Relaxed structures: R-3c AlF3(01-12) on Fm-3m HfO2(110)

3 cells of AlF3(01-12) on 4 of HfO2(110), with [01-1-1] along [001]; the film is strained by +0.8% and −0.9% in the plane and −0.3% along its normal. The learned potential PET-MAD placed the film on the substrate, for up to three pairs of terminations. DFT then relaxed up to 6 Å on each side of the interface, with the rest of the substrate held and the rest of the film rigid, and the same atoms of each slab alone.

The interface (36 Al, 108 F, 44 Hf and 88 O atoms), relaxed in r2SCAN+rVV10:
276
Lattice="0 5.0379 0 -14.2494 0 0 0 0 53.76" pbc="T T F"
O -12.468 1.212 6.546
O -8.905 1.212 6.546
O -5.343 1.212 6.546
O -1.781 1.212 6.546
O -12.468 3.824 6.544
O -8.905 3.824 6.544
O -5.343 3.824 6.544
O -1.781 3.824 6.544
Hf -10.686 5.034 6.801
Hf -7.124 5.034 6.801
Hf -3.561 5.034 6.801
Hf 0.001 5.034 6.801
Hf -12.466 2.517 8.199
Hf -8.904 2.517 8.199
Hf -5.342 2.517 8.199
Hf -1.779 2.517 8.199
O -10.686 1.262 8.371
O -7.124 1.262 8.371
O -3.561 1.262 8.371
O 0.001 1.262 8.371
O -14.248 3.763 8.37
O -10.685 3.763 8.37
O -7.123 3.763 8.37
O -3.56 3.763 8.37
Hf -10.688 0 10.223
Hf -7.125 0 10.223
Hf -3.563 0 10.223
Hf -0.001 0 10.223
O -12.467 1.262 10.151
O -8.905 1.262 10.151
O -5.343 1.262 10.151
O -1.78 1.262 10.151
O -12.468 3.783 10.151
O -8.905 3.783 10.151
O -5.343 3.783 10.151
O -1.781 3.783 10.151
O -10.687 1.26 11.936
O -7.125 1.26 11.936
O -3.562 1.26 11.936
O 0 1.26 11.936
Hf -12.468 2.519 11.936
Hf -8.906 2.519 11.936
Hf -5.343 2.519 11.936
Hf -1.781 2.519 11.936
O -10.687 3.779 11.936
O -7.125 3.779 11.936
O -3.562 3.779 11.936
O 0 3.779 11.936
Hf -10.687 0 13.718
Hf -7.125 0 13.718
Hf -3.562 0 13.718
Hf 0 0 13.718
O -12.468 1.26 13.718
O -8.906 1.26 13.718
O -5.343 1.26 13.718
O -1.781 1.26 13.718
O -12.468 3.779 13.718
O -8.906 3.779 13.718
O -5.343 3.779 13.718
O -1.781 3.779 13.718
O -10.687 1.26 15.499
O -7.125 1.26 15.499
O -3.562 1.26 15.499
O 0 1.26 15.499
Hf -12.468 2.519 15.499
Hf -8.906 2.519 15.499
Hf -5.343 2.519 15.499
Hf -1.781 2.519 15.499
O -10.687 3.779 15.499
O -7.125 3.779 15.499
O -3.562 3.779 15.499
O 0 3.779 15.499
Hf -10.687 0 17.28
Hf -7.125 0 17.28
Hf -3.562 0 17.28
Hf 0 0 17.28
O -12.468 1.26 17.28
O -8.906 1.26 17.28
O -5.343 1.26 17.28
O -1.781 1.26 17.28
O -12.468 3.779 17.28
O -8.906 3.779 17.28
O -5.343 3.779 17.28
O -1.781 3.779 17.28
O -10.687 1.26 19.061
O -7.125 1.26 19.061
O -3.562 1.26 19.061
O 0 1.26 19.061
Hf -12.468 2.519 19.061
Hf -8.906 2.519 19.061
Hf -5.343 2.519 19.061
Hf -1.781 2.519 19.061
O -10.687 3.779 19.061
O -7.125 3.779 19.061
O -3.562 3.779 19.061
O 0 3.779 19.061
O -12.454 1.006 20.804
O -8.893 0.978 20.811
O -5.351 0.973 20.804
O -1.799 0.99 20.791
Hf -10.678 5.004 20.771
Hf -7.121 4.988 20.776
Hf -3.571 4.994 20.769
Hf -0.002 5.028 20.754
O -12.453 3.538 20.879
O -8.9 3.503 20.921
O -5.343 3.496 20.925
O -1.81 3.519 20.885
O -0.011 1.558 22.582
O -0.017 4.042 22.604
O -10.678 1.59 22.703
O -3.568 1.595 22.727
O -10.7 4.083 22.687
O -7.117 4.113 22.72
O -3.549 4.1 22.702
O -7.117 1.625 22.765
Hf -12.476 2.732 22.852
Hf -1.786 2.745 22.876
Hf -8.909 2.76 22.942
Hf -5.331 2.767 22.96
Hf 0 0.251 24.15
Hf -10.707 0.269 24.27
Hf -7.12 0.289 24.312
Hf -3.526 0.276 24.3
O -12.536 1.408 24.492
O -1.716 1.415 24.515
O -12.554 3.992 24.457
O -8.937 4.017 24.547
O -1.73 4.01 24.491
O -8.935 1.411 24.596
O -5.309 1.414 24.611
O -5.298 4.024 24.563
F -11.315 0.15 26.371
F -7.177 0.155 26.51
F -2.897 0.263 26.579
F -0.538 4.248 27.613
F -0.881 1.743 27.679
F -5.546 1.763 27.738
F -10.271 1.861 27.798
F -5.127 4.254 27.782
Al -11.263 0.34 28.026
Al -1.972 0.3 28.009
F -9.779 4.325 27.976
Al -6.554 0.287 28.072
Al -13.815 2.858 28.14
F -12.722 1.463 28.179
Al -8.936 2.843 28.318
Al -4.287 2.82 28.318
F -12.397 3.928 28.301
F -7.945 1.396 28.51
F -7.47 3.791 28.547
F -2.829 3.792 28.526
F -3.28 1.414 28.646
F -10.978 0.434 29.83
F -1.393 0.366 29.808
F -6.099 0.401 29.865
F -14.227 2.904 29.851
F -9.512 2.862 29.973
F -4.852 2.916 29.968
F -12.326 1.989 31.247
F -2.838 1.977 31.245
F -12.814 4.499 31.243
F -8.053 4.496 31.244
F -3.328 4.493 31.244
F -7.57 1.969 31.259
Al -11.383 0.493 31.594
Al -6.618 0.483 31.597
Al -1.889 0.482 31.559
Al -13.754 3.011 31.612
Al -8.992 3.004 31.653
Al -4.264 3.002 31.654
F -0.46 1.517 31.934
F -0.936 4.037 31.949
F -9.949 1.507 31.986
F -5.191 1.498 32.009
F -10.431 4.048 31.968
F -5.69 4.037 32.019
F -11.88 0.587 33.34
F -7.131 0.587 33.34
F -2.381 0.587 33.34
F -13.234 3.107 33.34
F -8.484 3.107 33.34
F -3.734 3.107 33.34
F -10.43 2.184 34.7
F -5.68 2.184 34.7
F -0.93 2.184 34.7
F -9.933 4.702 34.701
F -5.183 4.702 34.701
F -0.433 4.702 34.701
Al -11.368 0.69 35.063
Al -6.619 0.69 35.063
Al -1.869 0.69 35.063
Al -13.744 3.208 35.063
Al -8.994 3.208 35.063
Al -4.244 3.208 35.063
F -12.803 1.715 35.427
F -8.053 1.715 35.427
F -3.303 1.715 35.427
F -12.31 4.235 35.426
F -7.56 4.235 35.426
F -2.81 4.235 35.426
F -10.859 0.788 36.787
F -6.109 0.788 36.787
F -1.359 0.788 36.787
F -9.505 3.305 36.787
F -4.756 3.305 36.787
F -0.006 3.305 36.787
F -12.308 2.383 38.148
F -7.558 2.383 38.148
F -2.808 2.383 38.148
F -12.805 4.902 38.147
F -8.055 4.902 38.147
F -3.305 4.902 38.147
Al -11.369 0.888 38.511
Al -6.619 0.888 38.511
Al -1.869 0.888 38.511
Al -13.743 3.408 38.51
Al -8.993 3.408 38.51
Al -4.244 3.408 38.51
F -9.935 1.916 38.873
F -5.185 1.916 38.873
F -0.435 1.916 38.873
F -10.428 4.433 38.874
F -5.678 4.433 38.874
F -0.928 4.433 38.874
F -11.88 0.986 40.234
F -7.131 0.986 40.234
F -2.381 0.986 40.234
F -13.234 3.506 40.234
F -8.484 3.506 40.234
F -3.734 3.506 40.234
F -9.933 0.063 41.595
F -5.183 0.063 41.595
F -0.433 0.063 41.595
F -10.43 2.582 41.594
F -5.68 2.582 41.594
F -0.93 2.582 41.594
Al -11.374 1.088 41.924
Al -6.624 1.088 41.924
Al -1.874 1.088 41.924
Al -13.751 3.61 42.002
Al -9.001 3.61 42.002
Al -4.252 3.61 42.002
F -12.8 2.113 42.335
F -8.05 2.113 42.335
F -3.3 2.113 42.335
F -12.309 4.638 42.335
F -7.559 4.638 42.335
F -2.809 4.638 42.335
F -10.808 1.197 43.619
F -6.058 1.197 43.619
F -1.309 1.197 43.619
F -14.229 3.706 43.757
F -9.479 3.706 43.757
F -4.729 3.706 43.757
F -12.812 0.28 45.085
F -8.062 0.28 45.085
F -3.313 0.28 45.085
F -12.395 2.687 45.129
F -7.645 2.687 45.129
F -2.896 2.687 45.129
Al -11.362 1.269 45.259
Al -6.613 1.269 45.259
Al -1.863 1.269 45.259
Al -13.777 3.81 45.605
Al -9.028 3.81 45.605
Al -4.278 3.81 45.605
F -10.497 4.889 45.82
F -5.747 4.889 45.82
F -0.997 4.889 45.82
F -10.091 2.322 45.876
F -5.341 2.322 45.876
F -0.591 2.322 45.876
F -13.24 3.943 47.182
F -8.49 3.943 47.182
F -3.74 3.943 47.182

The strained slab of R-3c AlF3(01-12) alone (36 Al and 108 F atoms), relaxed in r2SCAN+rVV10:
144
Lattice="0 5.0379 0 -14.2494 0 0 0 0 34.56" pbc="T T F"
F -11.93 0.194 6.907
F -7.181 0.196 6.906
F -2.433 0.192 6.907
F -10.317 1.764 8.213
F -5.568 1.765 8.209
F -0.82 1.767 8.215
F -9.931 4.233 8.252
F -5.186 4.231 8.251
F -0.436 4.23 8.251
Al -11.39 0.287 8.479
Al -6.641 0.289 8.477
Al -1.891 0.288 8.479
Al -13.802 2.824 8.81
Al -9.054 2.824 8.811
Al -4.304 2.824 8.808
F -12.764 1.415 8.973
F -8.021 1.411 8.972
F -3.271 1.412 8.97
F -12.361 3.82 8.982
F -7.615 3.824 8.982
F -2.864 3.822 8.982
F -10.928 0.385 10.316
F -6.184 0.381 10.317
F -1.429 0.377 10.318
F -4.857 2.907 10.449
F -9.609 2.906 10.451
F -0.11 2.905 10.45
F -12.371 1.969 11.731
F -7.623 1.967 11.732
F -2.873 1.968 11.733
F -12.846 4.482 11.731
F -8.098 4.485 11.732
F -3.348 4.481 11.733
Al -11.413 0.479 12.064
Al -6.664 0.478 12.065
Al -1.915 0.477 12.064
Al -13.791 3.001 12.146
Al -9.041 3.002 12.146
Al -4.293 3 12.146
F -9.988 1.504 12.474
F -5.245 1.506 12.481
F -0.495 1.507 12.475
F -10.477 4.034 12.482
F -5.727 4.033 12.482
F -0.977 4.032 12.48
F -11.905 0.584 13.832
F -7.155 0.584 13.832
F -2.406 0.584 13.832
F -13.258 3.104 13.832
F -8.509 3.104 13.832
F -3.759 3.104 13.832
F -10.455 2.181 15.192
F -5.705 2.181 15.192
F -0.955 2.181 15.192
F -9.958 4.699 15.193
F -5.208 4.699 15.193
F -0.458 4.699 15.193
Al -11.393 0.687 15.555
Al -6.643 0.687 15.555
Al -1.894 0.687 15.555
Al -13.769 3.205 15.556
Al -9.019 3.205 15.556
Al -4.269 3.205 15.556
F -12.828 1.712 15.919
F -8.078 1.712 15.919
F -3.328 1.712 15.919
F -12.335 4.232 15.918
F -7.585 4.232 15.918
F -2.835 4.232 15.918
F -10.884 0.785 17.279
F -6.134 0.785 17.279
F -1.384 0.785 17.279
F -9.53 3.303 17.279
F -4.78 3.303 17.279
F -0.031 3.303 17.279
F -12.333 2.38 18.64
F -7.583 2.38 18.64
F -2.833 2.38 18.64
F -12.83 4.899 18.639
F -8.08 4.899 18.639
F -3.33 4.899 18.639
Al -11.394 0.885 19.003
Al -6.644 0.885 19.003
Al -1.894 0.885 19.003
Al -13.768 3.405 19.002
Al -9.018 3.405 19.002
Al -4.269 3.405 19.002
F -9.96 1.913 19.365
F -5.21 1.913 19.365
F -0.46 1.913 19.365
F -10.453 4.43 19.366
F -5.703 4.43 19.366
F -0.953 4.43 19.366
F -11.905 0.983 20.726
F -7.155 0.983 20.726
F -2.406 0.983 20.726
F -13.258 3.503 20.726
F -8.509 3.503 20.726
F -3.759 3.503 20.726
F -9.958 0.06 22.087
F -5.208 0.06 22.087
F -0.458 0.06 22.087
F -10.455 2.579 22.086
F -5.705 2.579 22.086
F -0.955 2.579 22.086
Al -11.399 1.085 22.416
Al -6.649 1.085 22.416
Al -1.899 1.085 22.416
Al -13.776 3.607 22.494
Al -9.026 3.607 22.494
Al -4.277 3.607 22.494
F -12.825 2.11 22.827
F -8.075 2.11 22.827
F -3.325 2.11 22.827
F -12.334 4.635 22.827
F -7.584 4.635 22.827
F -2.834 4.635 22.827
F -10.833 1.194 24.111
F -6.083 1.194 24.111
F -1.333 1.194 24.111
F -9.504 3.703 24.248
F -4.754 3.703 24.248
F -0.005 3.703 24.248
F -12.837 0.277 25.577
F -8.087 0.277 25.577
F -3.337 0.277 25.577
F -12.42 2.684 25.621
F -7.67 2.684 25.621
F -2.921 2.684 25.621
Al -11.387 1.266 25.751
Al -6.638 1.266 25.751
Al -1.888 1.266 25.751
Al -13.802 3.807 26.097
Al -9.053 3.807 26.097
Al -4.303 3.807 26.097
F -10.522 4.886 26.312
F -5.772 4.886 26.312
F -1.022 4.886 26.312
F -10.115 2.319 26.367
F -5.366 2.319 26.367
F -0.616 2.319 26.367
F -13.265 3.94 27.674
F -8.515 3.94 27.674
F -3.765 3.94 27.674
